Relaxed surfaces of CeRh3B (Pm-3m)

Miller indices refer to the conventional cell with roughly a = 4.2 Å. A slab's termination, or an adsorbate's site, needn't be the most stable one. Unless it was free, the lattice is the bulk crystal's, which may come from another functional.

A (100) slab (2 B, 2 Ce and 6 Rh atoms, net moment 0.7 μB), relaxed in RPBE with the first 5 atoms held:
10
Lattice="4.2592 0 0 0 4.2592 0 0 0 21.9688" pbc="T T F"
Ce 0 0 6.579
Rh 2.13 2.13 6.643
Rh 2.13 0 8.67
Rh 0 2.13 8.67
B 2.13 2.13 8.67
Rh 2.13 2.13 10.794
Ce 0 0 10.876
Rh 2.13 0 12.775
Rh 0 2.13 12.775
B 2.13 2.13 12.994

A (100) slab with N added as an adsorbate (4 B, 4 Ce, 1 N and 12 Rh atoms), relaxed in RPBE with the first 10 atoms held:
21
Lattice="4.2592 4.2592 0 -4.2592 4.2592 0 0 0 21.9688" pbc="T T F"
B -2.13 2.13 6.488
B 2.13 2.13 6.488
Rh 0 2.13 6.725
Rh -2.13 4.259 6.725
Rh 2.13 4.259 6.725
Rh 0 6.389 6.725
Ce 0 0 8.67
Rh -2.13 2.13 8.67
Rh 2.13 2.13 8.67
Ce 0 4.259 8.67
Rh 2.13 4.259 10.703
B -2.13 2.15 10.777
Rh 0 2.13 10.846
B -2.13 6.369 10.777
Rh 0 6.389 10.846
Rh -2.13 4.259 11.05
Rh 2.13 2.341 12.809
Rh 2.13 6.177 12.809
Ce -4.233 4.259 13.082
Ce -0.026 4.259 13.082
N 2.13 4.259 13.786
